Relaxed structures: Fm-3m Al(110) on Im-3m Na(110)

9 cells of Al(110) on 8 of Na(110), with [1-1-4] along [001]; the film is strained by −0.9% and −0.9% in the plane and +1.0% along its normal. The learned potential PET-MAD placed the film on the substrate, for up to three pairs of terminations. DFT then relaxed up to 6 Å on each side of the interface, with the rest of the substrate held and the rest of the film rigid, and the same atoms of each slab alone.

The interface (Al81Na32), relaxed in r2SCAN+rVV10:
113
Lattice="4.8305 6.8314 0 -9.6611 6.8314 0 0 0 35.84" pbc="T T F"
Na -2.414 1.706 6.689
Na -7.245 5.122 6.689
Na -3.622 5.122 6.689
Na 0.001 5.122 6.689
Na -8.452 8.538 6.689
Na -4.829 8.538 6.689
Na -1.206 8.538 6.689
Na -6.037 11.954 6.689
Na -1.207 3.41 9.645
Na -6.037 6.826 9.645
Na -2.414 6.826 9.645
Na 1.209 6.826 9.645
Na -7.245 10.242 9.645
Na -3.622 10.242 9.645
Na 0.001 10.242 9.645
Na -4.83 13.657 9.645
Na -8.267 8.515 12.411
Na 3.427 5.126 12.524
Na 0.006 5.117 12.559
Na -4.837 8.536 12.615
Na -2.547 11.673 12.648
Na -2.197 1.983 12.712
Na -3.705 5.242 12.708
Na -1.05 8.427 12.682
Na -9.459 6.787 15.034
Na 0.63 3.104 15.726
Na -4.661 3.311 15.705
Na -1.469 5.459 15.74
Na -6.294 6.144 15.7
Na 1.815 7.284 15.694
Na -3.071 8.059 15.726
Na -5.136 10.46 15.755
Al -2.24 3.27 17.828
Al -3.87 5.629 17.811
Al -0.635 7.857 17.811
Al -2.256 10.22 17.83
Al -0.634 1.031 17.89
Al 0.943 5.512 17.929
Al -5.453 7.976 17.92
Al -3.857 12.467 17.894
Al -7.087 10.158 18.04
Al -4.664 3.327 19.209
Al -6.261 5.633 19.232
Al -1.469 5.587 19.238
Al -3.037 7.901 19.234
Al 1.764 7.855 19.227
Al 0.135 3.291 19.298
Al 3.387 5.612 19.291
Al -7.886 7.877 19.298
Al -4.637 10.199 19.291
Al -0.649 1.042 20.723
Al -2.269 3.316 20.683
Al -3.861 5.61 20.672
Al 0.959 5.592 20.717
Al -5.459 7.897 20.715
Al -0.64 7.876 20.671
Al -2.232 10.171 20.682
Al -3.852 12.445 20.723
Al -7.08 10.161 20.762
Al -4.666 3.327 22.095
Al 0.153 3.323 22.117
Al -6.267 5.607 22.099
Al -1.453 5.602 22.099
Al 3.385 5.606 22.117
Al -7.885 7.881 22.118
Al -3.047 7.885 22.098
Al 1.766 7.879 22.099
Al -4.653 10.164 22.116
Al -0.64 1.05 23.533
Al -2.25 3.327 23.533
Al -3.861 5.604 23.533
Al 0.97 5.604 23.533
Al -5.471 7.882 23.533
Al -0.64 7.882 23.533
Al -7.081 10.159 23.533
Al -2.25 10.159 23.533
Al -3.861 12.436 23.533
Al -4.665 3.324 24.982
Al 0.165 3.324 24.982
Al -6.276 5.602 24.982
Al -1.445 5.602 24.982
Al 3.385 5.602 24.982
Al -7.886 7.879 24.982
Al -3.055 7.879 24.982
Al 1.775 7.879 24.982
Al -4.665 10.156 24.982
Al -0.638 1.046 26.367
Al -2.248 3.323 26.367
Al -3.858 5.6 26.367
Al 0.973 5.6 26.367
Al -5.468 7.877 26.367
Al -0.638 7.877 26.367
Al -7.078 10.154 26.367
Al -2.248 10.154 26.367
Al -3.858 12.432 26.367
Al -4.662 3.321 27.842
Al 0.168 3.321 27.842
Al -6.272 5.598 27.842
Al -1.442 5.598 27.842
Al 3.389 5.598 27.842
Al -7.883 7.875 27.842
Al -3.052 7.875 27.842
Al 1.778 7.875 27.842
Al -4.662 10.152 27.842
Al -0.633 1.043 29.183
Al -2.243 3.32 29.183
Al -3.853 5.597 29.183
Al 0.977 5.597 29.183
Al -5.463 7.874 29.183
Al -0.633 7.874 29.183
Al -7.073 10.151 29.183
Al -2.243 10.151 29.183
Al -3.853 12.428 29.183

The strained slab of Fm-3m Al(110) alone (Al81), relaxed in r2SCAN+rVV10:
81
Lattice="4.8305 6.8314 0 -9.6611 6.8314 0 0 0 25.6" pbc="T T F"
Al -0.636 1.052 7.134
Al -2.246 3.329 7.134
Al -3.856 5.606 7.134
Al 0.974 5.606 7.134
Al -5.466 7.883 7.134
Al -0.636 7.883 7.134
Al -7.076 10.16 7.134
Al -2.246 10.16 7.134
Al -3.856 12.437 7.134
Al -4.661 3.329 8.517
Al 0.169 3.329 8.517
Al -6.271 5.606 8.517
Al -1.441 5.606 8.517
Al 3.39 5.607 8.517
Al -7.881 7.884 8.517
Al -3.051 7.884 8.517
Al 1.779 7.884 8.517
Al -4.661 10.161 8.517
Al -0.637 1.054 9.959
Al -2.247 3.331 9.959
Al -3.857 5.608 9.959
Al 0.973 5.608 9.959
Al -5.467 7.885 9.959
Al -0.637 7.885 9.959
Al -7.077 10.162 9.959
Al -2.247 10.162 9.959
Al -3.857 12.439 9.959
Al -4.663 3.333 11.362
Al 0.167 3.332 11.362
Al -6.273 5.61 11.362
Al -1.443 5.61 11.362
Al 3.388 5.61 11.362
Al -7.883 7.887 11.362
Al -3.053 7.887 11.362
Al 1.777 7.887 11.362
Al -4.663 10.164 11.362
Al -0.639 1.058 12.792
Al -2.249 3.335 12.792
Al -3.859 5.612 12.792
Al 0.971 5.612 12.792
Al -5.47 7.89 12.792
Al -0.639 7.89 12.792
Al -7.08 10.167 12.792
Al -2.249 10.167 12.792
Al -3.859 12.444 12.792
Al -4.664 3.333 14.241
Al 0.166 3.332 14.241
Al -6.274 5.61 14.241
Al -1.444 5.61 14.241
Al 3.387 5.61 14.241
Al -7.885 7.887 14.241
Al -3.054 7.887 14.241
Al 1.776 7.887 14.241
Al -4.664 10.164 14.241
Al -0.636 1.054 15.626
Al -2.246 3.331 15.626
Al -3.857 5.608 15.626
Al 0.974 5.608 15.626
Al -5.467 7.885 15.626
Al -0.636 7.885 15.626
Al -7.077 10.162 15.626
Al -2.247 10.162 15.626
Al -3.857 12.44 15.626
Al -4.661 3.329 17.101
Al 0.169 3.329 17.101
Al -6.271 5.606 17.101
Al -1.441 5.606 17.101
Al 3.39 5.606 17.101
Al -7.881 7.883 17.101
Al -3.051 7.883 17.101
Al 1.78 7.883 17.101
Al -4.661 10.16 17.101
Al -0.631 1.051 18.442
Al -2.242 3.328 18.442
Al -3.852 5.605 18.442
Al 0.979 5.605 18.442
Al -5.462 7.882 18.442
Al -0.631 7.882 18.442
Al -7.072 10.159 18.442
Al -2.242 10.159 18.442
Al -3.852 12.436 18.442
